Relaxed structures from a DFT study of B at the coincidence interface of Mo(110) with β-Si3N4(0001)

They can include metastable forms and reference structures, such as a clean host or a free molecule. Learned potentials proposed many of the starting structures, and made any amorphous part.

A periodic cell (BMo90N64Si48), relaxed in r2SCAN with the first 43 atoms held:
203
Lattice="0 7.7175 0 -13.6428 0 0 -1.589 -1.1952 25.0863" pbc="T T T"
Mo -8.42 0.877 0.298
Mo -11.044 1.123 0.42
Mo -5.679 1.087 0.377
Mo -12.134 3.573 0.398
Mo -6.43 3.648 0.365
Mo -1.152 3.65 0.389
Mo -9.145 3.692 0.401
Mo -12.894 6.326 0.419
Mo -1.97 6.362 0.403
Mo -0.095 1.065 0.539
Mo -3.803 3.901 0.468
Mo -4.747 6.328 0.488
Mo -2.956 1.171 0.599
Mo -10.226 6.048 0.669
Mo -7.429 6.262 0.733
N -11.529 1.501 22.033
N -2.222 1.028 22.066
N -6.637 1.457 22.091
Si -14.833 2.458 22.116
N -9.056 4.964 22.099
N -4.761 5.199 22.065
N -13.46 5.405 22.12
Si -10.848 -0.092 22.189
Si -8.401 1.648 22.213
Si -4.013 3.615 22.18
N -2.261 3.849 22.215
Si -1.586 5.47 22.223
Si -7.99 6.339 22.232
N -9.079 0.025 22.329
N -4.514 -0.034 23.431
Si -12.052 2.371 23.426
N -13.751 2.521 23.428
Si -2.784 0.249 23.51
Si -5.623 1.343 23.496
Si -12.49 5.491 23.542
Si -5.175 6.053 23.508
N -11.491 -0.788 23.635
N -8.998 2.539 23.582
N -4.45 2.666 23.573
N -11.335 4.028 23.596
Si -9.538 4.213 23.588
N -6.906 6.341 23.62
N -2.11 6.243 23.74
Mo -10.145 2.356 2.572
Mo -7.408 2.401 2.598
Mo -1.965 2.441 2.647
Mo -13.803 4.972 2.59
Mo -11.971 7.514 2.633
Mo -6.498 -0.106 2.713
Mo -12.892 2.388 2.688
Mo -4.702 2.437 2.665
Mo -11.072 4.905 2.678
Mo -8.307 4.924 2.739
Mo -5.593 4.967 2.718
Mo -2.878 5.011 2.667
Mo -9.242 7.547 2.68
Mo -1.063 7.533 2.659
Mo -3.809 7.552 2.67
Mo -13.777 1.105 4.861
Mo -11.054 1.1 4.888
Mo -8.343 1.112 4.878
Mo -5.603 1.12 4.875
Mo -2.865 1.113 4.877
Mo -11.97 3.66 4.875
Mo -9.242 3.665 4.882
Mo -6.511 3.679 4.902
Mo -3.766 3.69 4.883
Mo -1.043 3.694 4.878
Mo -12.872 6.248 4.871
Mo -10.156 6.249 4.893
Mo -7.425 6.258 4.917
Mo -4.705 6.258 4.9
Mo -1.955 6.264 4.88
Mo -11.97 -0.178 7.107
Mo -9.232 -0.167 7.112
Mo -6.515 -0.166 7.137
Mo -3.764 -0.172 7.106
Mo -1.043 -0.175 7.107
Mo -12.868 2.395 7.103
Mo -10.143 2.396 7.102
Mo -7.417 2.418 7.105
Mo -4.686 2.388 7.073
Mo -1.916 2.372 7.064
Mo -13.772 4.962 7.11
Mo -11.06 4.966 7.11
Mo -8.334 4.978 7.121
Mo -5.578 4.987 7.122
Mo -2.841 4.992 7.086
Mo -3.6 3.582 9.155
Mo -2.867 1.05 9.344
Mo -13.808 1.144 9.348
Mo -11.066 1.127 9.32
Mo -8.319 1.149 9.329
Mo -5.617 1.099 9.289
Mo -9.254 3.69 9.326
Mo -6.514 3.733 9.32
Mo -1.006 3.686 9.35
Mo -10.156 6.239 9.342
Mo -12.87 6.256 9.317
Mo -11.941 3.661 9.363
Mo -1.961 6.246 9.371
Mo -7.432 6.27 9.364
Mo -4.706 6.285 9.391
B -4.813 4.492 10.552
Mo -4.729 2.491 11.348
Mo -9.184 -0.127 11.41
Mo -1.064 -0.206 11.542
Mo -12.026 -0.147 11.467
Mo -7.424 2.473 11.515
Mo -13.583 4.958 11.498
Mo -12.909 2.341 11.586
Mo -10.22 2.339 11.594
Mo -8.427 4.837 11.595
Mo -11.026 5.028 11.585
Mo -2.875 4.954 11.57
Mo -6.445 0.012 11.664
Mo -3.801 -0.028 11.673
Mo -2.038 2.276 11.707
Mo -5.91 5.243 12.029
N -2.385 0.672 13.119
N -11.556 1.416 13.35
N -2.373 3.672 13.345
N -6.797 1.355 13.473
Si -4.113 3.503 13.53
Si -1.387 6.078 13.461
Si -10.898 -0.301 13.572
Si -8.535 1.611 13.592
Si -14.32 3.351 13.593
N -9.181 5.014 13.562
Si -8.019 6.333 13.61
N -9.163 -0.031 13.662
N -4.742 5.144 13.651
N -13.684 5.002 13.787
N -4.619 0.014 14.784
Si -2.864 0.252 14.802
Si -5.711 1.401 14.862
Si -12.059 2.226 14.855
N -11.388 3.854 14.853
Si -9.642 4.084 14.927
N -13.801 2.462 14.976
N -8.935 2.487 15.027
N -4.603 2.749 15.007
Si -12.459 5.223 15.012
Si -5.279 6.114 14.961
N -7.036 6.282 15.044
N -2.064 6.428 14.992
N -11.466 6.662 15.024
N -2.333 1.076 16.284
N -11.609 1.403 16.339
Si -1.242 2.452 16.333
N -2.288 3.878 16.289
Si -10.879 -0.192 16.427
N -9.123 0 16.417
N -6.647 1.437 16.365
Si -8.404 1.615 16.43
Si -4.054 3.665 16.381
N -9.141 4.906 16.401
N -13.45 5.305 16.446
N -4.79 5.271 16.405
Si -1.57 5.488 16.379
Si -8.07 6.301 16.445
Si -2.822 0.212 17.749
N -4.582 0.015 17.763
Si -5.629 1.433 17.788
Si -12.128 2.27 17.765
N -13.897 2.41 17.78
N -4.557 2.835 17.825
N -11.408 3.88 17.805
Si -9.643 4.067 17.836
Si -5.298 6.12 17.827
N -2.064 6.335 17.821
N -8.882 2.476 17.863
Si -12.45 5.302 17.862
N -7.065 6.286 17.87
N -11.386 6.708 17.874
N -2.294 1.031 19.205
N -11.614 1.441 19.212
N -6.611 1.465 19.24
Si -1.237 2.446 19.221
N -2.28 3.868 19.244
Si -10.854 -0.149 19.294
N -9.095 0.026 19.331
Si -8.374 1.634 19.3
Si -4.039 3.67 19.265
N -9.116 4.913 19.267
N -13.444 5.347 19.29
N -4.803 5.26 19.251
Si -1.573 5.482 19.279
Si -8.052 6.32 19.314
Si -12.108 2.321 20.626
N -13.872 2.449 20.641
N -11.366 -0.963 20.749
N -4.566 0.004 20.684
Si -2.804 0.191 20.651
Si -5.611 1.427 20.668
N -8.87 2.484 20.735
N -4.524 2.809 20.699
N -11.39 3.931 20.719
Si -9.614 4.087 20.713
Si -12.433 5.353 20.708
Si -5.284 6.108 20.683
N -7.042 6.314 20.739
N -2.079 6.306 20.734

A periodic cell (BMo90N64Si48), relaxed in r2SCAN with the first 43 atoms held:
203
Lattice="0 7.7175 0 -13.6428 0 0 -1.589 -1.1952 25.0863" pbc="T T T"
Mo -8.42 0.877 0.298
Mo -11.044 1.123 0.42
Mo -5.679 1.087 0.377
Mo -12.134 3.573 0.398
Mo -6.43 3.648 0.365
Mo -1.152 3.65 0.389
Mo -9.145 3.692 0.401
Mo -12.894 6.326 0.419
Mo -1.97 6.362 0.403
Mo -0.095 1.065 0.539
Mo -3.803 3.901 0.468
Mo -4.747 6.328 0.488
Mo -2.956 1.171 0.599
Mo -10.226 6.048 0.669
Mo -7.429 6.262 0.733
N -11.529 1.501 22.033
N -2.222 1.028 22.066
N -6.637 1.457 22.091
Si -14.833 2.458 22.116
N -9.056 4.964 22.099
N -4.761 5.199 22.065
N -13.46 5.405 22.12
Si -10.848 -0.092 22.189
Si -8.401 1.648 22.213
Si -4.013 3.615 22.18
N -2.261 3.849 22.215
Si -1.586 5.47 22.223
Si -7.99 6.339 22.232
N -9.079 0.025 22.329
N -4.514 -0.034 23.431
Si -12.052 2.371 23.426
N -13.751 2.521 23.428
Si -2.784 0.249 23.51
Si -5.623 1.343 23.496
Si -12.49 5.491 23.542
Si -5.175 6.053 23.508
N -11.491 -0.788 23.635
N -8.998 2.539 23.582
N -4.45 2.666 23.573
N -11.335 4.028 23.596
Si -9.538 4.213 23.588
N -6.906 6.341 23.62
N -2.11 6.243 23.74
Mo -10.147 2.362 2.567
Mo -7.408 2.407 2.593
Mo -1.963 2.451 2.646
Mo -13.802 4.98 2.592
Mo -11.972 7.521 2.633
Mo -6.497 -0.097 2.708
Mo -12.894 2.397 2.691
Mo -4.699 2.445 2.665
Mo -11.073 4.912 2.68
Mo -8.308 4.93 2.738
Mo -5.591 4.975 2.713
Mo -2.874 5.017 2.666
Mo -1.061 7.54 2.663
Mo -9.244 7.553 2.674
Mo -3.805 7.563 2.67
Mo -13.781 1.125 4.871
Mo -11.054 1.111 4.888
Mo -8.346 1.126 4.87
Mo -5.6 1.137 4.872
Mo -2.864 1.133 4.88
Mo -11.967 3.674 4.877
Mo -9.24 3.675 4.882
Mo -6.506 3.693 4.896
Mo -3.766 3.71 4.881
Mo -1.046 3.708 4.883
Mo -12.872 6.259 4.877
Mo -10.158 6.262 4.889
Mo -7.428 6.273 4.903
Mo -4.696 6.271 4.889
Mo -1.954 6.278 4.88
Mo -11.951 -0.157 7.106
Mo -9.23 -0.152 7.108
Mo -6.511 -0.151 7.108
Mo -3.764 -0.151 7.094
Mo -1.036 -0.144 7.101
Mo -12.863 2.421 7.106
Mo -10.139 2.413 7.103
Mo -7.414 2.427 7.098
Mo -4.677 2.428 7.084
Mo -1.944 2.431 7.093
Mo -13.766 4.996 7.104
Mo -11.056 4.983 7.117
Mo -8.338 4.991 7.108
Mo -5.591 4.999 7.101
Mo -2.852 5.008 7.105
Mo -8.305 1.143 9.322
Mo -5.614 1.109 9.266
Mo -2.87 1.138 9.282
Mo -13.774 1.169 9.319
Mo -11.046 1.151 9.326
Mo -9.219 3.7 9.335
Mo -6.511 3.717 9.276
Mo -1.026 3.726 9.343
Mo -3.752 3.753 9.305
Mo -12.859 6.294 9.329
Mo -7.395 6.265 9.344
Mo -4.702 6.255 9.336
Mo -11.916 3.693 9.372
Mo -10.141 6.254 9.357
Mo -1.924 6.296 9.352
Mo -4.708 2.497 11.345
Mo -9.156 -0.138 11.405
Mo -3.812 -0.148 11.359
Mo -12.022 -0.108 11.476
Mo -7.375 2.413 11.508
Mo -1.883 2.514 11.483
Mo -8.265 4.853 11.546
Mo -13.572 5.006 11.474
Mo -6.46 -0.076 11.615
Mo -1.108 -0.095 11.579
Mo -12.832 2.402 11.576
Mo -10.148 2.365 11.591
Mo -2.845 5.013 11.587
Mo -10.932 5.064 11.62
Mo -5.619 5.064 11.669
B -3.56 1.522 12.743
N -2.555 0.736 13.304
N -11.56 1.408 13.343
N -2.348 3.727 13.31
N -6.801 1.305 13.476
Si -4.102 3.525 13.539
N -9.199 4.974 13.506
Si -1.272 6.15 13.486
Si -10.906 -0.314 13.575
Si -8.531 1.587 13.595
Si -14.308 3.378 13.574
N -4.746 5.146 13.566
Si -8.054 6.309 13.582
N -9.181 -0.046 13.663
N -13.635 5.013 13.786
Si -12.07 2.213 14.848
N -4.666 -0.033 14.882
Si -2.928 0.178 14.933
Si -5.727 1.375 14.878
N -11.381 3.834 14.859
Si -9.635 4.062 14.906
Si -5.312 6.061 14.913
N -13.817 2.46 14.96
N -8.923 2.472 15.025
N -4.635 2.757 15.008
Si -12.438 5.206 15.026
N -7.064 6.235 15.001
N -2.045 6.406 15.002
N -11.462 6.651 15.031
N -2.349 1.057 16.334
N -11.619 1.392 16.335
Si -1.25 2.434 16.33
N -2.299 3.857 16.289
Si -10.879 -0.2 16.43
N -9.124 -0.011 16.414
N -6.656 1.424 16.38
Si -8.406 1.604 16.435
Si -4.072 3.65 16.387
N -9.147 4.892 16.383
N -4.809 5.247 16.381
Si -1.566 5.461 16.39
Si -8.075 6.286 16.424
N -13.446 5.285 16.452
N -4.583 -0.002 17.79
Si -2.827 0.194 17.79
Si -5.632 1.416 17.797
Si -12.131 2.262 17.762
N -13.901 2.398 17.777
N -4.561 2.819 17.832
N -11.41 3.872 17.806
Si -9.646 4.06 17.827
Si -5.304 6.105 17.809
N -2.067 6.314 17.83
N -8.887 2.469 17.863
Si -12.45 5.292 17.868
N -7.069 6.276 17.851
N -11.387 6.7 17.876
N -2.29 1.021 19.224
N -11.616 1.436 19.211
N -6.614 1.457 19.246
Si -1.236 2.437 19.223
N -2.282 3.856 19.247
N -4.809 5.249 19.242
Si -10.854 -0.154 19.295
N -9.096 0.021 19.328
Si -8.376 1.63 19.302
Si -4.042 3.66 19.266
N -9.117 4.908 19.259
N -13.445 5.339 19.294
Si -1.574 5.468 19.287
Si -8.052 6.315 19.303
Si -12.106 2.319 20.625
N -13.87 2.447 20.642
N -4.567 -0.002 20.69
Si -2.807 0.184 20.663
Si -5.611 1.422 20.671
N -8.871 2.483 20.735
N -4.525 2.804 20.702
N -11.388 3.93 20.718
Si -9.612 4.087 20.71
Si -12.432 5.349 20.711
Si -5.287 6.102 20.677
N -7.044 6.309 20.733
N -2.082 6.299 20.737
N -11.366 -0.966 20.75

A slab (BMo90N64Si48), relaxed in r2SCAN with the first 43 atoms held:
203
Lattice="0 7.7175 0 -13.6428 0 0 0 0 36.51" pbc="T T F"
N -2.222 1.028 15.489
N -11.529 1.501 15.456
N -6.637 1.457 15.515
Si -1.19 2.458 15.539
N -9.056 4.964 15.523
N -4.761 5.199 15.489
N -13.46 5.405 15.544
Si -8.401 1.648 15.637
Si -4.013 3.615 15.604
N -2.261 3.849 15.639
Si -1.586 5.47 15.646
Si -10.848 7.625 15.613
Si -7.99 6.339 15.655
N -9.079 0.025 15.752
Si -12.052 2.371 16.849
Si -2.784 0.249 16.934
Si -5.623 1.343 16.92
N -0.108 2.521 16.851
Si -5.175 6.053 16.932
N -4.514 7.683 16.855
N -8.998 2.539 17.006
N -4.45 2.666 16.996
N -11.335 4.028 17.02
Si -9.538 4.213 17.011
Si -12.49 5.491 16.966
N -6.906 6.341 17.044
N -11.491 6.929 17.059
N -2.11 6.243 17.164
Mo -10.009 7.399 18.808
Mo -0.08 2.378 18.908
Mo -10.734 2.497 18.911
Mo -8.019 2.453 18.875
Mo -2.741 2.455 18.899
Mo -0.84 5.131 18.929
Mo -3.559 5.167 18.913
Mo -12.633 7.645 18.93
Mo -7.268 7.608 18.887
Mo -5.392 2.706 18.978
Mo -6.336 5.132 18.998
Mo -1.684 7.586 19.049
Mo -4.545 7.692 19.109
Mo -11.815 4.852 19.179
Mo -9.018 5.067 19.243
Si -0.701 3.837 6.214
N -2.298 4.622 6.467
N -9.3 0.118 6.766
N -4.969 5.426 6.821
N -6.72 1.494 6.895
N -9.211 4.997 6.946
Si -11.197 7.424 6.851
Si -3.889 4.259 7.034
N -1.408 0.207 7.148
N -12.372 1.03 7.078
N -13.62 5.281 7.069
Si -8.309 1.479 7.155
Si -1.477 6.103 7.175
Si -8.423 6.38 7.176
B -0.227 1.049 7.4
Si -5.597 1.577 8.149
N -4.542 0.151 8.187
N -4.38 2.961 8.162
N -11.454 3.807 8.227
Si -5.368 6.237 8.207
N -0.298 2.25 8.335
Si -9.675 4.094 8.276
Si -2.793 0.169 8.408
Si -12.168 2.227 8.351
N -8.996 2.461 8.371
Si -12.475 5.236 8.362
N -7.148 6.445 8.351
N -11.401 6.612 8.424
N -2.33 6.242 8.643
N -6.577 1.577 9.717
Si -4.064 3.741 9.729
N -4.899 5.312 9.722
N -9.112 0.03 9.788
N -2.324 1.043 9.818
N -11.607 1.41 9.79
Si -8.361 1.656 9.813
Si -1.278 2.421 9.767
N -2.288 3.843 9.78
N -9.139 4.89 9.793
N -13.456 5.29 9.844
Si -8.086 6.313 9.833
Si -10.875 7.528 9.811
Si -1.589 5.422 9.92
N -4.591 0.021 11.196
Si -2.836 0.187 11.242
Si -5.613 1.468 11.164
Si -12.119 2.274 11.205
N -0.246 2.426 11.199
N -4.548 2.87 11.178
N -11.4 3.883 11.226
Si -9.636 4.073 11.235
Si -5.32 6.13 11.19
N -8.869 2.483 11.257
Si -12.442 5.303 11.262
N -7.083 6.31 11.255
N -2.067 6.315 11.331
N -11.375 6.711 11.275
N -11.61 1.442 12.645
N -6.601 1.479 12.634
Si -1.232 2.448 12.647
N -4.819 5.264 12.634
N -9.093 0.033 12.734
N -2.293 1.034 12.662
Si -8.363 1.64 12.701
Si -4.04 3.679 12.653
N -2.276 3.864 12.693
N -9.109 4.913 12.678
N -13.43 5.345 12.711
Si -8.053 6.326 12.716
Si -10.851 7.569 12.704
Si -1.56 5.47 12.751
N -4.568 0.001 14.111
Si -2.81 0.19 14.09
Si -5.612 1.432 14.074
Si -12.103 2.324 14.052
N -8.861 2.483 14.149
N -0.223 2.452 14.069
N -4.528 2.818 14.103
N -11.381 3.931 14.146
Si -9.605 4.087 14.126
Si -12.423 5.352 14.129
Si -5.286 6.102 14.086
N -7.045 6.315 14.151
N -2.081 6.306 14.184
N -11.358 6.756 14.168
Mo -11.741 1.157 21.085
Mo -9.005 1.202 21.11
Mo -1.758 3.776 21.105
Mo -13.568 6.318 21.148
Mo -6.294 1.241 21.183
Mo -3.562 1.245 21.162
Mo -0.847 1.193 21.209
Mo -12.668 3.71 21.194
Mo -7.189 3.77 21.233
Mo -4.474 3.813 21.184
Mo -10.841 6.347 21.191
Mo -2.661 6.338 21.179
Mo -8.094 6.413 21.231
Mo -5.404 6.361 21.187
Mo -9.902 3.725 21.252
Mo -13.573 2.465 23.394
Mo -10.839 2.469 23.404
Mo -8.106 2.48 23.422
Mo -5.372 2.493 23.408
Mo -2.656 2.499 23.402
Mo -11.758 5.055 23.41
Mo -9.029 5.064 23.431
Mo -6.299 5.059 23.419
Mo -3.564 5.067 23.401
Mo -0.835 5.051 23.394
Mo -12.655 7.619 23.407
Mo -9.943 7.637 23.399
Mo -7.205 7.643 23.4
Mo -4.472 7.64 23.413
Mo -1.747 7.632 23.392
Mo -11.754 1.196 25.629
Mo -9.023 1.201 25.642
Mo -6.293 1.206 25.641
Mo -3.561 1.204 25.63
Mo -0.836 1.201 25.624
Mo -12.661 3.77 25.632
Mo -9.934 3.77 25.634
Mo -7.201 3.775 25.643
Mo -4.473 3.778 25.641
Mo -1.744 3.772 25.627
Mo -13.573 6.344 25.63
Mo -10.843 6.346 25.643
Mo -2.653 6.346 25.633
Mo -8.115 6.35 25.645
Mo -5.382 6.355 25.639
Mo -13.571 2.486 27.871
Mo -10.844 2.489 27.879
Mo -8.116 2.488 27.88
Mo -5.381 2.487 27.879
Mo -2.653 2.486 27.873
Mo -11.754 5.059 27.874
Mo -9.023 5.063 27.883
Mo -6.293 5.06 27.88
Mo -3.564 5.059 27.875
Mo -0.836 5.059 27.875
Mo -12.663 7.633 27.875
Mo -9.937 7.633 27.878
Mo -7.204 7.635 27.881
Mo -4.475 7.631 27.877
Mo -1.748 7.632 27.874
Mo -11.756 1.202 30.003
Mo -9.025 1.204 30.006
Mo -6.293 1.2 30.003
Mo -3.561 1.203 30.005
Mo -0.837 1.203 30.004
Mo -12.66 3.775 30.005
Mo -9.937 3.773 30.005
Mo -7.202 3.775 30.004
Mo -4.47 3.775 30.003
Mo -1.742 3.775 29.999
Mo -13.572 6.346 30.002
Mo -10.844 6.349 30.007
Mo -8.117 6.345 30.005
Mo -5.383 6.347 30.004
Mo -2.655 6.349 30.001

A slab (BMo90N64Si48), relaxed in r2SCAN with the first 43 atoms held:
203
Lattice="0 7.7175 0 -13.6428 0 0 0 0 36.51" pbc="T T F"
N -2.222 1.028 15.489
N -11.529 1.501 15.456
N -6.637 1.457 15.515
Si -1.19 2.458 15.539
N -9.056 4.964 15.523
N -4.761 5.199 15.489
N -13.46 5.405 15.544
Si -8.401 1.648 15.637
Si -4.013 3.615 15.604
N -2.261 3.849 15.639
Si -1.586 5.47 15.646
Si -10.848 7.625 15.613
Si -7.99 6.339 15.655
N -9.079 0.025 15.752
Si -12.052 2.371 16.849
Si -2.784 0.249 16.934
Si -5.623 1.343 16.92
N -0.108 2.521 16.851
Si -5.175 6.053 16.932
N -4.514 7.683 16.855
N -8.998 2.539 17.006
N -4.45 2.666 16.996
N -11.335 4.028 17.02
Si -9.538 4.213 17.011
Si -12.49 5.491 16.966
N -6.906 6.341 17.044
N -11.491 6.929 17.059
N -2.11 6.243 17.164
Mo -10.009 7.399 18.808
Mo -0.08 2.378 18.908
Mo -10.734 2.497 18.911
Mo -8.019 2.453 18.875
Mo -2.741 2.455 18.899
Mo -0.84 5.131 18.929
Mo -3.559 5.167 18.913
Mo -12.633 7.645 18.93
Mo -7.268 7.608 18.887
Mo -5.392 2.706 18.978
Mo -6.336 5.132 18.998
Mo -1.684 7.586 19.049
Mo -4.545 7.692 19.109
Mo -11.815 4.852 19.179
Mo -9.018 5.067 19.243
N -2.411 3.793 6.497
N -9.098 0.028 6.714
N -1.875 0.227 6.807
N -11.558 1.437 6.896
N -6.641 1.445 6.904
N -9.151 4.946 6.908
N -4.887 5.222 6.893
Si -10.787 0.058 7.146
Si -8.218 1.483 7.146
Si -3.953 3.921 7.079
N -0.086 5.213 7.13
Si -8.27 6.264 7.151
Si -1.35 6.43 7.173
Si -0.993 3.717 7.253
N -4.593 0.026 8.237
Si -5.61 1.452 8.237
Si -12.1 2.283 8.24
Si -5.3 6.111 8.231
Si -2.848 0.13 8.269
N -0.218 2.624 8.313
N -4.471 2.807 8.323
N -11.401 3.898 8.256
Si -9.632 4.082 8.263
N -8.933 2.447 8.364
Si -12.442 5.278 8.379
N -7.088 6.366 8.373
N -11.387 6.698 8.35
N -2.233 6.222 8.601
N -2.277 1.004 9.722
Si -1.247 2.4 9.745
N -2.271 3.823 9.749
N -9.125 0.024 9.761
N -11.676 1.43 9.754
N -6.597 1.493 9.77
Si -8.353 1.64 9.828
Si -4.068 3.678 9.782
N -9.122 4.884 9.786
N -4.857 5.258 9.766
N -13.419 5.353 9.849
Si -8.071 6.301 9.833
Si -10.896 7.574 9.833
Si -1.565 5.426 9.914
N -4.567 0.004 11.195
Si -2.807 0.184 11.187
Si -5.607 1.429 11.199
Si -12.132 2.286 11.191
N -0.251 2.417 11.192
N -4.537 2.831 11.229
N -11.397 3.889 11.229
Si -9.633 4.071 11.232
Si -5.298 6.114 11.2
N -8.873 2.476 11.257
Si -12.431 5.311 11.273
N -7.071 6.307 11.256
N -2.06 6.304 11.318
N -11.371 6.725 11.268
N -2.283 1.023 12.634
N -11.609 1.448 12.633
Si -1.236 2.44 12.641
N -4.817 5.254 12.648
N -9.09 0.031 12.725
N -6.601 1.466 12.653
Si -8.361 1.638 12.707
Si -4.037 3.67 12.677
N -2.274 3.861 12.685
N -9.107 4.912 12.673
N -13.427 5.346 12.71
Si -1.56 5.468 12.747
Si -8.046 6.323 12.715
Si -10.847 7.578 12.707
Si -12.103 2.324 14.05
N -4.564 0 14.109
Si -2.805 0.191 14.077
Si -5.608 1.426 14.088
N -0.224 2.45 14.062
N -8.862 2.483 14.148
N -4.523 2.81 14.117
N -11.38 3.932 14.145
Si -9.604 4.088 14.126
Si -12.423 5.352 14.133
Si -5.284 6.102 14.091
N -7.044 6.314 14.151
N -2.078 6.306 14.178
N -11.358 6.758 14.162
Mo -11.742 1.16 21.084
Mo -9.003 1.203 21.11
Mo -1.759 3.778 21.107
Mo -13.568 6.321 21.149
Mo -6.293 1.242 21.182
Mo -3.562 1.246 21.162
Mo -0.847 1.194 21.206
Mo -12.669 3.71 21.193
Mo -7.189 3.771 21.233
Mo -4.475 3.814 21.183
Mo -10.839 6.348 21.192
Mo -2.661 6.339 21.179
Mo -8.092 6.416 21.23
Mo -5.404 6.361 21.186
Mo -9.901 3.727 21.253
Mo -13.57 2.468 23.395
Mo -10.839 2.468 23.405
Mo -8.105 2.481 23.423
Mo -5.37 2.495 23.409
Mo -2.652 2.505 23.397
Mo -11.759 5.056 23.412
Mo -9.028 5.064 23.431
Mo -6.298 5.061 23.418
Mo -3.563 5.071 23.402
Mo -0.832 5.054 23.396
Mo -12.657 7.62 23.407
Mo -9.946 7.635 23.395
Mo -7.206 7.644 23.402
Mo -4.471 7.643 23.414
Mo -1.747 7.638 23.393
Mo -11.75 1.196 25.631
Mo -9.02 1.201 25.644
Mo -6.291 1.208 25.635
Mo -3.561 1.208 25.632
Mo -0.838 1.206 25.627
Mo -12.658 3.771 25.632
Mo -9.937 3.776 25.63
Mo -7.202 3.774 25.641
Mo -4.471 3.782 25.641
Mo -1.743 3.777 25.627
Mo -13.573 6.348 25.629
Mo -10.842 6.347 25.643
Mo -2.647 6.345 25.628
Mo -8.115 6.351 25.646
Mo -5.378 6.36 25.637
Mo -8.142 2.452 27.838
Mo -4.447 7.673 27.835
Mo -13.573 2.49 27.873
Mo -10.845 2.485 27.877
Mo -5.387 2.496 27.877
Mo -2.663 2.517 27.887
Mo -11.753 5.055 27.873
Mo -9.02 5.055 27.887
Mo -6.292 5.062 27.857
Mo -3.565 5.072 27.879
Mo -0.835 5.068 27.874
Mo -12.658 7.635 27.878
Mo -9.924 7.606 27.892
Mo -7.194 7.63 27.879
Mo -1.743 7.641 27.871
Mo -11.758 1.195 30.002
Mo -9.028 1.177 29.986
Mo -6.29 1.204 30.004
Mo -3.553 1.232 29.986
Mo -0.832 1.217 30.002
Mo -7.247 3.706 29.999
Mo -12.665 3.774 30.004
Mo -9.959 3.774 30.01
Mo -1.75 3.799 30.007
Mo -10.832 6.332 30.015
Mo -13.565 6.353 30.001
Mo -5.337 6.42 29.999
Mo -2.631 6.354 30.008
Mo -4.535 3.842 30.114
Mo -8.049 6.285 30.112
B -6.284 5.057 31.26
